Relaxed structures from a DFT study of Al on Ga's site at the threading screw (c-type) dislocation in GaN (P63mc)

They can include metastable forms and reference structures, such as a clean host or a free molecule. Learned potentials proposed many of the starting structures, and made any amorphous part.

Carriers that the clean core traps (336 Ga and 336 N atoms, charge +1, net moment 1 μB), relaxed in r2SCAN:
672
Lattice="17.5781 -19.2567 2.5678 20.6375 19.2567 -2.5087 0 0 10.3674" pbc="T T T"
N 15.379 13.298 -1.383
N 16.967 10.534 -1.337
N 23.313 10.562 -1.305
N 24.894 13.33 -1.294
N 20.139 10.552 -1.243
N 18.544 13.314 -1.185
N 21.719 13.324 -1.16
N 23.288 16.094 -0.99
Ga 13.75 8.694 -0.916
Ga 26.521 8.732 -0.891
N 20.111 16.085 -0.943
Ga 15.347 11.447 -0.795
Ga 15.345 5.947 -0.66
Ga 24.922 5.99 -0.681
Ga 16.942 8.7 -0.683
Ga 23.329 8.728 -0.67
Ga 24.924 11.478 -0.734
Ga 20.136 8.717 -0.599
Ga 18.536 11.458 -0.616
Ga 21.731 11.47 -0.598
Ga 16.935 14.205 -0.565
Ga 18.542 5.962 -0.511
Ga 21.733 5.978 -0.515
Ga 20.126 14.212 -0.457
Ga 23.32 14.222 -0.51
N 4.246 3.24 -0.251
Ga 16.955 3.211 -0.33
Ga 20.145 3.224 -0.282
Ga 23.326 3.244 -0.349
Ga 18.517 16.955 -0.233
Ga 21.702 16.965 -0.223
Ga 12.198 0.462 0.016
Ga 15.386 0.466 -0.012
Ga 18.571 0.47 0.001
Ga 21.745 0.483 0.009
Ga 24.893 0.517 -0.022
N 32.808 3.212 0.01
N 7.494 3.229 0.058
N 9.263 0.387 0.232
Ga 2.631 2.288 0.232
Ga 23.385 -2.266 0.382
Ga 5.827 2.286 0.352
Ga 34.459 2.261 0.394
N 28.262 -3.166 0.497
Ga 13.825 -2.283 0.477
N 9.052 5.949 0.501
N 31.231 5.967 0.476
Ga 26.573 -2.248 0.63
N 29.585 3.22 0.647
Ga 31.259 2.287 0.691
N 10.62 8.703 0.696
N 29.656 8.732 0.733
Ga 24.981 -5.019 0.786
N 8.946 -3.145 0.772
N 10.739 3.212 0.806
N 7.428 -5.924 0.916
Ga 12.243 -5.022 0.903
Ga 10.633 -2.244 0.933
Ga 9.05 2.384 0.87
Ga 7.393 5.03 0.871
Ga 32.875 5.028 0.855
N 28.065 5.967 0.927
N 12.222 5.943 0.97
N 13.793 8.696 1.04
Ga 10.65 -7.767 1.137
Ga 26.568 -7.787 1.083
Ga 8.985 7.776 1.149
N 26.486 8.732 1.064
Ga 28.152 -5.008 1.197
N 31.382 -3.173 1.165
N 15.39 11.44 1.158
N 24.898 11.497 1.221
N 5.811 -3.163 1.313
N 26.509 3.167 1.335
Ga 29.714 5.037 1.315
N 15.374 5.919 1.297
N 24.908 5.952 1.274
N 16.965 8.687 1.271
N 23.315 8.72 1.284
N 18.552 11.465 1.337
Ga 9.062 -4.983 1.359
N 13.802 3.136 1.435
Ga 10.583 5.022 1.389
N 18.554 5.932 1.443
N 21.733 5.946 1.439
N 20.139 8.706 1.355
N 21.725 11.48 1.356
N 16.973 14.226 1.389
N 23.306 14.253 1.445
Ga 7.477 -7.768 1.494
Ga 29.739 -7.797 1.451
N 34.515 -3.17 1.529
Ga 12.164 7.783 1.537
Ga 28.115 7.809 1.542
N 20.135 14.237 1.497
Ga 29.747 -2.23 1.569
N 16.975 3.164 1.627
N 23.34 3.181 1.608
Ga 13.757 10.531 1.65
Ga 31.329 -5.048 1.698
N 7.161 -0.37 1.662
N 28.307 0.354 1.679
N 20.158 3.178 1.674
Ga 26.522 10.569 1.712
N 18.542 16.994 1.721
N 21.709 17.002 1.732
Ga 5.875 -5.029 1.782
N 4.16 -0.39 1.805
Ga 28.144 2.305 1.847
Ga 26.533 5.059 1.812
Ga 15.348 7.779 1.839
Ga 24.931 7.812 1.844
Ga 15.37 13.251 1.848
Ga 7.395 -2.252 1.886
N 1.018 -0.409 1.856
N 32.871 -0.379 1.886
N 36.06 -0.411 1.928
N 15.415 0.394 1.944
N 24.989 0.409 1.94
Ga 13.752 5.025 1.866
Ga 16.952 10.524 1.894
Ga 23.334 10.56 1.924
Ga 24.927 13.32 1.934
N 29.571 -0.287 2.042
N 12.251 0.29 1.972
N 18.592 0.417 1.956
N 21.781 0.424 1.966
Ga 18.545 7.789 1.995
Ga 21.739 7.805 1.998
Ga 20.14 10.546 1.987
Ga 18.543 13.285 2.044
Ga 12.23 2.219 2.051
Ga 16.951 5.04 2.094
Ga 23.339 5.06 2.079
Ga 21.733 13.302 2.069
Ga 4.247 -2.279 2.187
Ga 32.906 -2.301 2.172
N 2.617 2.351 2.188
Ga 20.146 5.051 2.159
Ga 23.32 16.058 2.237
N 15.391 -16.032 2.31
N 18.606 -16.024 2.252
N 17.018 -2.337 2.274
N 20.211 -2.327 2.258
N 23.416 -2.324 2.34
Ga 8.803 0.344 2.308
Ga 15.381 2.287 2.313
Ga 24.942 2.313 2.275
N 5.804 2.38 2.302
Ga 20.126 16.041 2.285
N 13.837 -2.362 2.429
Ga 18.564 2.299 2.392
Ga 21.752 2.309 2.39
N 34.44 2.34 2.353
N 16.999 -13.291 2.503
N 20.211 -13.285 2.509
N 18.615 -5.071 2.481
N 21.814 -5.063 2.532
N 18.608 -10.549 2.604
N 17.011 -7.813 2.627
N 20.214 -7.807 2.614
N 15.419 -5.08 2.58
N 26.65 -2.342 2.604
Ga 2.599 0.462 2.59
Ga 5.715 0.474 2.583
N 13.79 -13.292 2.655
N 23.425 -13.29 2.69
N 15.403 -10.553 2.682
N 21.816 -10.546 2.682
N 25.012 -5.051 2.741
Ga 13.846 -0.46 2.748
Ga 17.006 -0.454 2.695
Ga 20.182 -0.446 2.698
Ga 23.368 -0.436 2.724
Ga 34.484 0.44 2.7
Ga 31.375 0.54 2.71
Ga 37.654 0.452 2.671
N 31.233 2.418 2.664
Ga 17.014 -16.975 2.805
N 13.812 -7.816 2.791
N 23.415 -7.801 2.755
Ga 26.562 -0.439 2.756
N 8.964 2.269 2.827
N 7.422 5.059 2.825
N 32.848 5.077 2.81
N 25.017 -10.551 2.916
N 12.2 -10.537 2.908
N 12.231 -5.09 2.856
N 10.678 -2.42 2.893
N 26.603 -7.799 3.039
Ga 18.615 -3.202 2.974
Ga 21.8 -3.192 3.012
Ga 4.202 3.212 2.975
Ga 15.418 -14.227 3.127
Ga 18.607 -14.221 3.06
Ga 21.793 -14.221 3.146
N 10.609 -7.771 3.095
Ga 15.443 -3.21 3.062
Ga 10.718 -0.534 3.101
N 9.032 7.766 3.107
Ga 17.016 -11.471 3.236
Ga 20.202 -11.466 3.238
Ga 17.027 -5.961 3.2
Ga 20.207 -5.953 3.18
N 28.202 -5.063 3.155
Ga 24.996 -3.173 3.191
Ga 32.884 3.204 3.237
Ga 15.43 -8.719 3.339
Ga 18.613 -8.713 3.254
Ga 21.797 -8.709 3.321
Ga 23.389 -5.945 3.31
N 9.009 -4.99 3.32
Ga 7.377 3.179 3.27
N 29.634 5.032 3.276
Ga 13.829 -11.467 3.387
Ga 23.384 -11.469 3.401
N 29.786 -7.8 3.407
Ga 13.853 -5.973 3.379
Ga 12.302 -3.24 3.359
N 10.628 4.97 3.351
Ga 24.974 -8.714 3.538
N 7.432 -7.754 3.452
N 29.926 -2.485 3.503
N 12.205 7.752 3.495
N 28.068 7.796 3.499
Ga 12.239 -8.702 3.567
Ga 26.555 -5.957 3.61
N 31.414 -5.087 3.647
N 13.79 10.528 3.606
Ga 10.652 -11.46 3.68
Ga 10.654 -5.932 3.722
N 5.843 -4.979 3.74
Ga 28.189 -3.243 3.724
Ga 8.979 5.923 3.725
Ga 31.292 5.951 3.702
N 26.487 10.565 3.668
N 7.426 -2.171 3.845
N 27.965 2.241 3.795
N 13.797 4.985 3.824
N 26.466 5.037 3.766
N 15.378 7.763 3.794
N 24.897 7.801 3.798
N 16.965 10.536 3.847
N 15.374 13.304 3.801
Ga 9.063 -8.691 3.898
Ga 28.15 -8.718 3.872
Ga 29.635 3.217 3.888
N 18.554 7.78 3.948
Ga 10.572 8.695 3.924
N 20.138 10.553 3.941
N 23.312 10.563 3.878
N 24.893 13.33 3.89
Ga 29.749 -5.977 4.043
Ga 9.078 -3.164 3.977
N 12.242 2.177 3.996
Ga 10.566 3.137 3.998
N 16.969 5.011 4.049
N 23.308 5.038 4.032
N 21.726 7.795 3.951
Ga 29.703 8.724 3.96
N 18.541 13.315 3.999
N 21.718 13.325 4.024
Ga 7.477 -5.928 4.143
N 32.978 -2.27 4.12
N 4.251 -2.232 4.143
Ga 29.73 -0.706 4.139
N 20.142 5.027 4.112
N 24.875 2.28 4.225
Ga 12.155 5.929 4.197
Ga 28.106 5.978 4.157
N 20.109 16.085 4.241
N 23.288 16.094 4.193
N 15.384 2.246 4.267
N 18.561 2.264 4.346
N 21.729 2.275 4.344
Ga 13.75 8.695 4.268
Ga 26.52 8.732 4.293
Ga 31.388 -3.312 4.418
Ga 15.345 11.45 4.388
Ga 24.924 11.478 4.449
Ga 5.894 -3.175 4.538
N 2.64 0.501 4.543
N 5.846 0.535 4.516
Ga 15.345 5.948 4.524
Ga 24.921 5.989 4.502
Ga 16.941 8.701 4.5
Ga 23.329 8.729 4.514
N 16.978 -0.491 4.65
N 37.666 0.491 4.625
Ga 26.501 3.254 4.56
Ga 20.135 8.718 4.585
Ga 18.535 11.459 4.567
Ga 21.73 11.471 4.586
Ga 16.931 14.207 4.619
N 13.777 -0.509 4.704
N 20.159 -0.483 4.651
N 23.314 -0.479 4.676
N 26.398 -0.476 4.712
N 31.3 0.404 4.672
N 34.487 0.479 4.654
Ga 13.744 3.198 4.657
Ga 18.541 5.963 4.672
Ga 21.732 5.979 4.668
Ga 20.125 14.212 4.727
Ga 23.319 14.223 4.674
N 17.002 -16.918 4.762
Ga 34.523 -3.233 4.756
Ga 23.321 3.246 4.834
N 18.601 -3.227 4.929
Ga 7.504 -0.404 4.9
Ga 28.004 0.507 4.914
N 4.247 3.24 4.933
Ga 16.953 3.212 4.853
Ga 20.142 3.225 4.902
N 18.603 -14.175 5.014
N 15.393 -3.232 5.019
N 21.806 -3.223 4.968
Ga 4.255 -0.449 5.039
Ga 18.513 16.955 4.951
Ga 21.701 16.965 4.961
N 15.403 -14.182 5.083
N 21.801 -14.167 5.1
N 20.214 -5.964 5.134
Ga 1.054 -0.461 5.084
Ga 32.893 -0.51 5.096
N 10.463 -0.405 5.083
N 17.005 -11.443 5.189
N 20.209 -11.438 5.191
N 18.61 -8.704 5.207
N 17.006 -5.967 5.154
N 25.016 -3.218 5.15
Ga 36.085 -0.477 5.155
Ga 12.197 0.462 5.2
Ga 15.384 0.466 5.172
Ga 18.566 0.47 5.184
Ga 21.734 0.483 5.192
Ga 24.87 0.518 5.169
N 7.495 3.229 5.241
N 32.811 3.211 5.197
N 13.804 -11.443 5.341
N 15.405 -8.705 5.293
N 21.816 -8.704 5.276
N 13.796 -5.963 5.336
N 23.421 -5.963 5.267
N 12.166 -3.206 5.323
N 23.412 -11.449 5.355
N 9.263 0.387 5.416
Ga 2.632 2.288 5.416
Ga 15.419 -16.059 5.536
Ga 18.602 -16.05 5.48
N 12.198 -8.701 5.523
N 25.017 -8.718 5.495
Ga 17.007 -2.284 5.503
Ga 20.193 -2.28 5.485
Ga 5.827 2.286 5.536
N 10.607 -11.463 5.637
N 26.619 -5.958 5.57
Ga 23.377 -2.266 5.564
Ga 34.463 2.26 5.576
Ga 17.013 -13.302 5.732
Ga 20.195 -13.296 5.739
N 10.59 -5.934 5.682
Ga 18.61 -5.036 5.711
N 28.241 -3.174 5.683
Ga 13.825 -2.283 5.661
N 9.052 5.949 5.685
N 31.231 5.965 5.659
Ga 18.608 -10.544 5.834
N 28.198 -8.728 5.829
Ga 20.204 -7.789 5.844
Ga 15.426 -5.038 5.81
Ga 21.796 -5.031 5.761
Ga 26.552 -2.248 5.804
Ga 31.263 2.244 5.837
N 29.585 3.206 5.835
Ga 13.835 -13.298 5.882
Ga 23.377 -13.303 5.916
Ga 15.425 -10.545 5.912
Ga 21.793 -10.544 5.912
N 9.019 -8.698 5.854
Ga 17.019 -7.791 5.857
N 10.62 8.703 5.88
N 29.657 8.731 5.916
Ga 13.833 -7.79 6.022
Ga 23.389 -7.789 5.984
N 29.789 -5.955 5.999
Ga 24.975 -5.023 5.97
N 8.946 -3.145 5.956
N 10.739 3.212 5.99
Ga 32.874 5.023 6.037
Ga 24.979 -10.556 6.144
Ga 12.239 -10.542 6.135
N 7.428 -5.924 6.099
Ga 12.243 -5.022 6.087
Ga 10.633 -2.244 6.117
Ga 9.05 2.384 6.054
Ga 7.394 5.03 6.055
N 28.067 5.964 6.111
N 12.222 5.943 6.154
N 13.793 8.696 6.223
N 26.486 8.732 6.248
Ga 10.65 -7.768 6.321
Ga 26.566 -7.789 6.267
Ga 8.985 7.776 6.333
N 15.389 11.441 6.341
Ga 28.145 -5.013 6.378
N 31.358 -3.157 6.355
N 24.898 11.497 6.404
Ga 9.062 -4.983 6.543
N 5.81 -3.163 6.497
N 26.497 3.176 6.518
Ga 29.716 5.03 6.494
N 15.373 5.919 6.48
N 24.905 5.956 6.458
N 16.964 8.687 6.454
N 20.139 8.707 6.538
N 23.314 8.722 6.468
N 18.551 11.466 6.521
N 21.724 11.481 6.54
Ga 29.738 -7.796 6.634
N 13.801 3.136 6.619
Ga 10.583 5.022 6.573
N 18.553 5.933 6.627
N 21.731 5.948 6.623
N 16.971 14.228 6.573
N 23.306 14.254 6.629
Ga 7.477 -7.768 6.678
N 34.508 -3.167 6.713
Ga 29.704 -2.218 6.734
Ga 12.164 7.783 6.72
Ga 28.116 7.808 6.725
N 20.134 14.238 6.68
N 7.161 -0.37 6.846
N 16.974 3.165 6.811
N 23.334 3.185 6.791
Ga 13.757 10.531 6.834
Ga 31.321 -5.042 6.878
N 28.212 0.375 6.902
N 20.155 3.179 6.858
Ga 26.522 10.569 6.896
N 18.538 16.995 6.905
N 21.707 17.003 6.916
Ga 5.874 -5.029 6.965
N 1.017 -0.409 7.04
N 4.16 -0.39 6.989
Ga 28.131 2.315 7.009
Ga 13.752 5.025 7.05
Ga 26.53 5.063 6.992
Ga 15.347 7.78 7.023
Ga 24.93 7.814 7.027
Ga 15.369 13.251 7.032
Ga 7.394 -2.252 7.07
N 32.865 -0.375 7.071
N 36.058 -0.412 7.114
N 15.414 0.394 7.128
N 18.589 0.418 7.14
N 21.772 0.426 7.15
N 24.963 0.419 7.132
Ga 16.951 10.524 7.078
Ga 23.333 10.561 7.108
Ga 24.927 13.32 7.118
N 12.25 0.29 7.155
Ga 12.23 2.219 7.235
Ga 18.545 7.79 7.179
Ga 21.738 7.806 7.182
Ga 20.14 10.547 7.171
Ga 18.541 13.286 7.228
N 29.462 -0.28 7.282
Ga 16.95 5.04 7.278
Ga 20.145 5.051 7.342
Ga 23.336 5.063 7.262
Ga 21.732 13.303 7.253
N 18.608 -16.023 7.435
Ga 4.246 -2.279 7.371
N 20.209 -2.326 7.442
Ga 32.896 -2.297 7.352
N 2.617 2.351 7.372
Ga 23.319 16.058 7.42
N 15.394 -16.031 7.493
N 17.017 -2.337 7.458
N 23.411 -2.322 7.524
Ga 8.803 0.344 7.491
Ga 15.381 2.287 7.497
Ga 24.935 2.321 7.458
N 34.443 2.34 7.536
N 5.804 2.38 7.486
Ga 20.124 16.042 7.468
N 13.836 -2.362 7.612
Ga 18.563 2.299 7.576
Ga 21.749 2.31 7.574
N 17 -13.29 7.686
N 20.211 -13.285 7.693
N 18.614 -5.072 7.665
N 21.813 -5.063 7.716
N 13.789 -13.293 7.839
N 18.608 -10.549 7.788
N 17.011 -7.813 7.811
N 20.213 -7.807 7.798
N 15.419 -5.081 7.764
N 26.639 -2.333 7.784
Ga 2.599 0.462 7.774
Ga 5.715 0.474 7.767
N 31.236 2.415 7.835
N 23.425 -13.29 7.874
N 15.402 -10.553 7.866
N 21.816 -10.546 7.866
N 23.415 -7.8 7.939
N 25.011 -5.049 7.926
Ga 13.845 -0.46 7.932
Ga 17.004 -0.454 7.879
Ga 20.179 -0.446 7.882
Ga 23.359 -0.433 7.907
Ga 26.546 -0.425 7.912
Ga 34.481 0.441 7.884
Ga 31.37 0.545 7.884
Ga 37.653 0.453 7.855
Ga 17.016 -16.975 7.988
N 13.812 -7.816 7.975
N 12.231 -5.091 8.04
N 8.965 2.269 8.011
N 7.423 5.06 8.009
N 32.848 5.077 7.993
N 25.017 -10.551 8.1
N 12.2 -10.538 8.091
N 10.678 -2.42 8.077
Ga 18.608 -14.221 8.243
N 26.603 -7.798 8.223
Ga 15.443 -3.211 8.246
Ga 18.614 -3.202 8.158
Ga 21.799 -3.192 8.195
Ga 4.202 3.213 8.159
Ga 15.419 -14.227 8.311
Ga 21.793 -14.221 8.33
N 10.609 -7.771 8.278
N 28.201 -5.061 8.337
Ga 10.718 -0.534 8.285
N 9.032 7.767 8.291
Ga 17.016 -11.471 8.419
Ga 20.202 -11.466 8.422
Ga 18.613 -8.713 8.438
Ga 17.027 -5.962 8.384
Ga 20.207 -5.953 8.363
Ga 24.993 -3.17 8.373
Ga 32.885 3.202 8.414
Ga 15.43 -8.719 8.522
Ga 21.797 -8.708 8.505
Ga 23.388 -5.945 8.494
N 9.009 -4.99 8.504
Ga 12.301 -3.24 8.543
Ga 7.377 3.179 8.454
N 10.628 4.971 8.535
N 29.639 5.036 8.454
Ga 13.829 -11.468 8.57
Ga 23.384 -11.469 8.585
N 7.433 -7.754 8.636
N 29.785 -7.799 8.591
Ga 13.853 -5.973 8.563
Ga 24.974 -8.714 8.722
N 29.92 -2.477 8.692
N 12.205 7.752 8.678
N 28.07 7.797 8.682
Ga 12.239 -8.702 8.75
Ga 26.554 -5.956 8.794
N 31.411 -5.087 8.826
N 13.791 10.527 8.79
Ga 10.652 -11.462 8.863
Ga 10.654 -5.932 8.906
N 5.842 -4.979 8.924
Ga 28.175 -3.243 8.903
N 26.47 5.04 8.948
Ga 8.98 5.924 8.909
Ga 31.295 5.954 8.885
N 26.487 10.565 8.852
N 7.426 -2.171 9.029
N 27.983 2.261 8.972
N 13.798 4.985 9.007
N 15.378 7.763 8.978
N 24.899 7.801 8.982
Ga 9.063 -8.691 9.081
Ga 28.149 -8.718 9.056
Ga 29.658 3.225 9.064
N 18.555 7.778 9.132
N 21.727 7.794 9.135
Ga 10.573 8.695 9.107
Ga 29.704 8.725 9.144
Ga 29.747 -5.977 9.227
Ga 9.078 -3.164 9.16
N 12.243 2.176 9.18
Ga 10.567 3.137 9.182
N 16.97 5.011 9.232
N 23.311 5.037 9.216
Ga 7.477 -5.928 9.326
N 32.974 -2.265 9.3
N 4.25 -2.232 9.326
Ga 29.75 -0.717 9.317
N 20.144 5.026 9.295
Ga 28.11 5.98 9.34
N 24.887 2.283 9.411
Ga 12.155 5.929 9.381
N 15.386 2.246 9.451
N 18.563 2.264 9.53
N 21.735 2.274 9.527
Ga 31.392 -3.319 9.602
Ga 5.893 -3.174 9.722
N 2.638 0.501 9.726
N 5.845 0.535 9.7
Ga 26.505 3.266 9.747
N 16.981 -0.491 9.834
N 20.167 -0.482 9.836
N 34.468 0.48 9.838
N 37.66 0.49 9.809
Ga 13.745 3.198 9.841
N 17.003 -16.918 9.945
Ga 34.52 -3.232 9.939
N 13.778 -0.508 9.888
N 23.334 -0.478 9.862
N 26.457 -0.459 9.88
N 31.263 0.4 9.852
N 18.604 -3.226 10.113
Ga 7.504 -0.403 10.084
Ga 27.997 0.602 10.088
N 18.603 -14.175 10.198
N 15.395 -3.232 10.202
N 21.812 -3.221 10.152
Ga 4.254 -0.449 10.223
N 15.404 -14.182 10.266
N 21.801 -14.166 10.283
N 17.007 -5.967 10.338
N 20.216 -5.963 10.318
N 25.03 -3.208 10.335
Ga 1.051 -0.461 10.268
Ga 32.879 -0.514 10.288
Ga 36.076 -0.476 10.338
N 10.463 -0.404 10.266
N 17.006 -11.443 10.373
N 20.209 -11.438 10.375
N 18.611 -8.703 10.391
N 13.804 -11.443 10.525
N 23.412 -11.448 10.539
N 15.405 -8.705 10.477
N 21.818 -8.703 10.459
N 13.797 -5.962 10.519
N 23.425 -5.96 10.451
N 12.167 -3.205 10.506
Ga 15.42 -16.059 10.719
Ga 18.602 -16.05 10.663
N 12.199 -8.701 10.707
N 25.019 -8.716 10.679
Ga 17.008 -2.284 10.687
Ga 20.196 -2.279 10.669
N 10.608 -11.461 10.82
N 26.625 -5.954 10.754
Ga 17.014 -13.302 10.915
Ga 20.195 -13.295 10.922
N 10.59 -5.934 10.865
Ga 18.611 -5.035 10.895
Ga 21.798 -5.03 10.945
Ga 18.608 -10.544 11.018
N 9.02 -8.698 11.038
N 28.199 -8.728 11.013
Ga 17.019 -7.791 11.041
Ga 20.205 -7.788 11.028
Ga 15.426 -5.038 10.994
Ga 13.836 -13.299 11.065
Ga 23.378 -13.302 11.1
Ga 15.425 -10.545 11.095
Ga 21.794 -10.543 11.095
Ga 13.834 -7.789 11.205
Ga 23.391 -7.787 11.168
N 29.793 -5.955 11.184
Ga 24.979 -10.555 11.327
Ga 12.24 -10.541 11.319
